Relaxed point defects in SiO2 (P42/mnm)

Each is one defect in a periodic cell, named by the atoms that it adds and removes. Nearby atoms may have rearranged, and its site needn't be the most stable one. Unless it was free, the lattice is the bulk crystal's, which may come from another functional.

One interstitial Na atom (NaO64Si32, charge +1), loosely relaxed in r2SCAN:
97
Lattice="0 8.3705 -5.3377 8.3705 0 -5.3377 -8.3705 0 -5.3377" pbc="T T T"
O 0.76 7.576 -14.711
Si -0.01 4.224 -13.358
O 1.278 5.491 -13.352
O -1.274 7.092 -13.354
O 0.816 3.472 -12.034
O -0.822 5.029 -12.015
Si -2.072 6.283 -12.012
Si 2.099 6.304 -12.012
O -3.307 7.587 -12.022
O 0.828 7.583 -12.023
O 4.993 7.573 -12.018
O 1.103 1.568 -10.677
O -1.273 2.926 -10.677
O 2.908 2.957 -10.678
Si -4.162 4.169 -10.677
Si -0.014 4.235 -10.677
Si 4.194 4.214 -10.676
O -2.903 5.479 -10.677
O 1.276 5.505 -10.677
O 5.448 5.474 -10.676
O -5.277 6.84 -10.677
O -1.263 7.105 -10.676
O 2.914 7.109 -10.677
O 7.027 7.088 -10.677
Si 8.152 8.354 -10.676
O -0.871 0.818 -9.331
Si -2.105 2.121 -9.341
Si 2.042 2.237 -9.333
O -3.353 3.375 -9.339
O 5.013 3.387 -9.35
O 0.816 3.475 -9.32
O -4.991 4.929 -9.319
O -0.822 5.028 -9.338
O 3.374 5.013 -9.337
Si -6.216 6.164 -9.333
Si -2.071 6.283 -9.34
Si 2.099 6.304 -9.34
Si 6.249 6.276 -9.33
O -3.305 7.586 -9.331
O 0.828 7.584 -9.33
O 4.993 7.574 -9.334
Si -4.178 0.023 -8.002
Si -0.002 0.011 -8.01
Si 4.196 0.024 -8.011
O -2.906 1.313 -7.997
O 1.279 1.311 -8.041
O 5.468 1.311 -8.015
O -5.451 2.911 -8
O -1.267 2.93 -8.014
O 2.918 2.914 -8.014
O 7.104 2.93 -8.002
Si -4.165 4.177 -7.994
Si -0.01 4.225 -7.995
Si 4.205 4.179 -8.021
O -2.909 5.474 -8.013
O 1.275 5.494 -8
O 5.461 5.474 -8.001
O -5.456 7.092 -8.041
O -1.27 7.092 -7.997
O 2.917 7.092 -7.978
O -0.8 0.831 -6.68
O 3.367 0.819 -6.685
Si -2.056 2.128 -6.685
Si 2.095 2.1 -6.676
Si 6.267 2.122 -6.674
Si -6.328 2.229 -6.683
O -3.357 3.389 -6.665
O 0.819 3.391 -6.679
O 5.016 3.377 -6.677
O 3.379 4.932 -6.696
O -4.994 5.013 -6.679
O -0.818 5.016 -6.665
Si 2.152 6.176 -6.682
Si -2.12 6.276 -6.685
O -4.952 0.821 -6.635
O 0.777 7.584 -6.635
Na -6.273 0.018 -5.307
Si -3.958 0.049 -5.339
Si 0.013 0.018 -5.339
Si 4.182 0.015 -5.338
O -2.833 1.316 -5.34
O 1.281 1.295 -5.339
O 5.457 1.299 -5.339
O -1.254 2.929 -5.338
O 2.918 2.898 -5.339
Si 0 4.19 -5.339
O 1.287 5.448 -5.339
O -4.938 0.83 -4.036
O -0.799 0.83 -3.998
O 3.366 0.82 -3.992
Si -2.056 2.127 -3.992
Si 2.095 2.1 -4.002
O 0.819 3.392 -3.999
O -0.818 5.016 -4.012
Si 0.002 0.013 -2.665
O 1.277 1.312 -2.641
O -0.868 0.818 -1.346

One interstitial Na atom (NaO64Si32, charge -1), loosely relaxed in r2SCAN:
97
Lattice="0 8.3705 -5.3377 8.3705 0 -5.3377 -8.3705 0 -5.3377" pbc="T T T"
O 0.769 7.597 -14.693
Si -0.008 4.233 -13.364
O 1.278 5.51 -13.362
O -1.271 7.092 -13.356
O 0.818 3.518 -12.061
O -0.825 5.028 -12.025
Si -2.067 6.273 -12.021
Si 2.109 6.308 -12.018
O -3.302 7.563 -12.023
O 0.817 7.554 -12.001
O 5.021 7.554 -12.006
O -1.282 2.922 -10.693
Si -4.164 4.189 -10.682
Si -0.004 4.224 -10.689
O -2.888 5.453 -10.693
O 1.288 5.499 -10.68
O 5.455 5.473 -10.671
O -5.332 6.93 -10.675
O -1.239 7.068 -10.689
O 2.922 7.106 -10.671
O 7.066 7.094 -10.673
Si -3.924 8.363 -10.648
O 4.983 3.377 -9.353
O -0.86 0.832 -9.329
Si -2.095 2.116 -9.341
O -3.352 3.382 -9.344
O 0.769 3.504 -9.313
O -4.982 4.97 -9.333
O -0.83 5.014 -9.35
O 3.367 5.006 -9.337
Si -6.237 6.226 -9.336
Si -2.039 6.24 -9.342
Si 2.104 6.292 -9.341
Si 6.261 6.29 -9.339
O -3.207 7.475 -9.329
O 0.829 7.565 -9.341
O 5.002 7.576 -9.331
Si 1.97 2.231 -9.213
Si -4.187 0.028 -7.989
Si 0.009 0.034 -7.992
O -2.908 1.312 -8
O 5.475 1.327 -8.008
O -5.459 2.915 -8.024
O -1.263 2.924 -8.005
Si -4.17 4.185 -8.003
Si -0.011 4.231 -7.982
Si 4.176 4.174 -8.011
O -2.88 5.446 -8.005
O 1.28 5.495 -7.997
O 5.463 5.47 -8.014
O -1.223 7.032 -8.003
O -5.449 7.106 -8.033
O 2.923 7.093 -7.994
Si -4.101 8.353 -8.006
O 2.898 2.954 -7.894
O 1.16 1.312 -7.761
O 3.398 0.805 -6.668
Si -2.06 2.122 -6.681
Si 6.269 2.106 -6.685
Si -6.37 2.206 -6.677
O -3.329 3.401 -6.687
O 5.015 3.382 -6.675
O -0.82 5.014 -6.654
O 3.386 4.989 -6.675
O -4.958 5.08 -6.718
Si 2.118 6.249 -6.671
Si -2.094 6.27 -6.678
O 0.815 7.562 -6.662
O -4.956 0.791 -6.631
O -0.856 0.788 -6.65
Si 2.094 2.089 -6.618
O 0.813 3.429 -6.643
O -7.571 1.439 -5.782
O -5.459 3.063 -5.523
Si 8.203 0.069 -5.4
O -2.819 1.307 -5.357
Si -4.208 4.19 -5.368
Si 0.005 0.004 -5.337
Si 4.189 0.016 -5.331
O 1.281 1.294 -5.292
O 5.455 1.304 -5.331
O -1.258 2.932 -5.33
O 2.92 2.906 -5.313
Si 0.004 4.202 -5.33
O 1.281 5.477 -5.328
Na -6.243 0.234 -5.094
O -4.666 0.703 -4.011
O -0.819 0.804 -4.009
O 3.381 0.819 -3.992
Si -2.078 2.122 -3.997
Si 2.098 2.103 -3.991
O 0.819 3.414 -4.002
O -0.82 5.02 -4.01
Si 0.002 0.002 -2.68
O 1.272 1.306 -2.72
O -1.262 2.927 -2.672
O -1.027 0.693 -1.43

One interstitial Na atom (NaO64Si32, atomic moments summing to 0.7 μB), loosely relaxed in r2SCAN:
97
Lattice="0 8.3705 -5.3377 8.3705 0 -5.3377 -8.3705 0 -5.3377" pbc="T T T"
O 0.758 7.583 -14.696
O 1.276 5.502 -13.359
O -1.273 7.096 -13.353
O 0.818 3.503 -12.058
O -0.826 5.029 -12.027
Si -2.071 6.279 -12.02
Si 2.102 6.306 -12.018
O -3.307 7.572 -12.019
O 0.824 7.57 -12.013
O 5.017 7.559 -12.006
O 0.875 1.496 -10.943
O -1.283 2.927 -10.69
O 2.865 2.993 -10.73
Si -4.166 4.181 -10.682
Si -0.016 4.231 -10.698
Si 4.175 4.2 -10.687
O -2.891 5.46 -10.686
O 1.28 5.5 -10.678
O 5.454 5.475 -10.673
O -5.318 6.908 -10.672
O -1.246 7.077 -10.686
O 2.919 7.104 -10.676
O 7.057 7.098 -10.678
O 4.994 3.38 -9.352
O -0.872 0.829 -9.328
Si -2.105 2.117 -9.342
Si 2.016 2.299 -9.279
O -3.361 3.376 -9.34
O 0.784 3.473 -9.329
O -4.989 4.95 -9.327
O -0.821 5.011 -9.347
O 3.369 5.009 -9.338
Si -6.231 6.2 -9.335
Si -2.049 6.249 -9.339
Si 2.1 6.299 -9.342
Si 6.262 6.293 -9.337
O -3.231 7.505 -9.326
O 0.83 7.573 -9.339
O 4.997 7.579 -9.333
Si -4.188 0.026 -7.989
Si 0.003 0.026 -8.003
O -2.913 1.313 -7.995
O 5.488 1.317 -8.008
O -5.463 2.905 -8.007
O -1.271 2.929 -8.009
O 2.909 2.94 -7.965
O 7.108 2.933 -8.01
Si -4.173 4.177 -7.996
Si -0.013 4.226 -7.986
Si 4.198 4.19 -8.013
Si 8.36 4.233 -8.031
O -2.891 5.448 -8.003
O 1.276 5.493 -8
O 5.462 5.475 -8.013
O -1.232 7.048 -7.999
O -5.445 7.094 -8.034
O 2.92 7.093 -7.99
Si -4.111 8.362 -8.005
O 1.217 1.317 -7.901
O -0.825 0.811 -6.666
O 3.389 0.81 -6.68
Si -2.058 2.121 -6.681
Si 2.095 2.083 -6.651
Si 6.27 2.114 -6.683
Si -6.376 2.194 -6.693
O -3.361 3.383 -6.666
O 0.817 3.408 -6.666
O 5.012 3.38 -6.68
O -4.986 5.031 -6.691
O -0.817 5.012 -6.658
O 3.381 4.971 -6.685
Si 2.126 6.238 -6.673
Si -2.099 6.272 -6.679
O -4.97 0.8 -6.622
O 0.822 7.59 -6.645
Si 8.195 0.056 -5.378
O -2.816 1.304 -5.351
Si -3.933 0.009 -5.311
Si 0.007 0.006 -5.341
Si 4.186 0.017 -5.334
O 1.28 1.29 -5.321
O 5.455 1.302 -5.336
O -1.256 2.932 -5.336
O 2.919 2.902 -5.333
Si 0.007 4.196 -5.337
O 1.284 5.467 -5.336
Na -6.243 0.178 -5.087
O -4.718 0.754 -4.004
O -0.809 0.811 -4.008
O 3.371 0.82 -3.991
Si -2.063 2.122 -3.996
Si 2.094 2.101 -4.005
O 0.822 3.405 -4.005
O -0.817 5.022 -4.017
Si -0.001 0 -2.677
O 1.264 1.309 -2.695
O -0.957 0.747 -1.407
